Relaxed structures: Zn0.4375Mg0.5625S0.875Se0.125/Zn0.5625Cd0.4375S on GaAs(001)

Each layer is strained to the substrate's lattice, and an alloy is one quasirandom cell.

Bulk Zn0.4375Mg0.5625S0.875Se0.125, strained in its (001) plane (9 Mg, 14 S, 2 Se and 7 Zn atoms), relaxed in r2SCAN+rVV10:
32
Lattice="7.9917 0 0 0 7.9917 0 0 0 10.8784" pbc="T T T"
Zn 0.102 0.016 0.618
Zn 3.899 0.024 0.581
Mg 3.942 3.988 0.622
Zn 0.04 3.973 0.669
Se 5.985 0.004 1.882
S 6.034 3.968 1.923
S 2.013 0.064 1.979
S 1.945 3.913 2.035
Mg 5.951 5.936 3.348
Mg 2.048 5.997 3.313
Zn 1.98 1.969 3.373
Mg 6.008 2.027 3.409
S 3.922 2.004 4.718
S 0.075 1.948 4.769
Se 0.02 6.035 4.818
S 3.985 5.983 4.767
Mg 3.963 0.008 6.144
Zn 0.032 0.072 6.182
Mg 0.04 3.922 6.226
Mg 3.95 3.988 6.161
S 6.048 0.038 7.451
S 5.979 3.999 7.53
S 1.936 0.008 7.562
S 2.009 3.991 7.641
Zn 1.97 1.976 8.876
Mg 6.001 1.993 8.893
Zn 1.974 6.016 8.876
Mg 6.045 6.045 8.872
S 3.917 1.948 10.156
S 0.066 2.005 10.232
S 3.934 6.059 10.167
S 0.088 5.983 10.264

A superlattice of the two layers (11 Cd, 13 Mg, 44 S, 4 Se and 24 Zn atoms), relaxed in r2SCAN:
96
Lattice="7.9917 0 0 0 7.9917 0 0 0 32.7877" pbc="T T T"
Zn 3.904 0.043 0.608
Zn 0.089 0.033 0.671
Mg 3.964 3.935 0.67
Zn 0.036 3.957 0.729
Se 5.973 0.043 1.928
S 2.017 0.077 2.014
S 6.039 3.952 1.975
S 1.955 3.913 2.068
Mg 2.04 6.008 3.328
Zn 1.982 1.974 3.407
Mg 5.955 5.951 3.358
Mg 6.011 2.037 3.468
S 3.922 2.012 4.75
S 0.078 1.957 4.804
Se 0.016 6.04 4.828
S 3.983 5.984 4.774
Mg 3.96 0.008 6.143
Zn 0.028 0.07 6.196
Mg 0.036 3.934 6.236
Mg 3.956 3.994 6.172
S 6.037 0.023 7.455
S 5.977 3.992 7.534
S 1.941 0.011 7.562
S 2.011 3.997 7.635
Zn 1.979 1.982 8.866
Mg 6.007 1.98 8.879
Zn 1.974 6.018 8.867
Mg 6.019 6.03 8.87
S 3.929 1.947 10.151
S 0.066 2.017 10.211
S 0.074 5.984 10.233
S 3.926 6.056 10.171
Zn 0.092 0.019 11.452
Zn 3.903 0.024 11.46
Zn 0.039 3.985 11.526
Mg 3.952 3.983 11.487
Se 6.003 0.004 12.746
S 1.986 0.066 12.822
S 6.036 3.993 12.788
S 1.952 3.933 12.887
Zn 1.967 1.978 14.199
Mg 6.035 2.042 14.238
Mg 5.977 5.949 14.227
Mg 2.025 6.013 14.161
S 3.933 1.908 15.477
S 0.076 2.017 15.612
S 3.974 6.087 15.585
Se 0.038 5.966 15.715
Zn 3.963 0.041 16.886
Zn 0.03 0.091 16.953
Zn 0.047 3.898 17.038
Cd 3.943 3.958 16.966
S 5.971 0.04 18.115
S 2.018 0.114 18.233
S 6.089 3.973 18.315
S 1.902 3.866 18.457
Zn 1.986 1.909 19.735
Cd 1.986 6.061 19.729
Cd 6.006 6.074 19.715
Cd 5.985 1.931 19.787
S 0.127 1.855 21.144
S 3.853 1.871 21.144
S 4 6.108 21.256
S 7.987 6.107 21.274
Zn 0.035 0.028 22.588
Zn 3.953 0.029 22.593
Cd 0.05 3.941 22.574
Cd 3.946 3.954 22.583
S 6.002 0.123 23.795
S 1.98 7.991 23.928
S 5.996 3.874 24.036
S 1.996 3.998 24.174
Zn 1.978 1.928 25.299
Zn 6.018 1.921 25.287
Zn 1.975 6.067 25.307
Cd 6.023 6.067 25.296
S 4 1.848 26.504
S 0 1.962 26.594
S 3.877 6.125 26.637
S 0.124 6.008 26.725
Zn 0.031 0.031 27.943
Zn 0.035 3.948 27.904
Cd 3.962 3.945 27.907
Zn 3.96 0.036 27.963
S 6.001 7.984 29.145
S 6.114 4.001 29.227
S 1.984 0.128 29.266
S 1.879 3.859 29.334
Zn 1.954 1.974 30.709
Cd 6.037 1.967 30.719
Cd 1.963 6.007 30.662
Cd 6.036 6.024 30.739
S 3.876 1.95 32.042
S 0.121 1.998 32.166
S 3.968 6.026 32.197
S 0.037 5.983 32.296
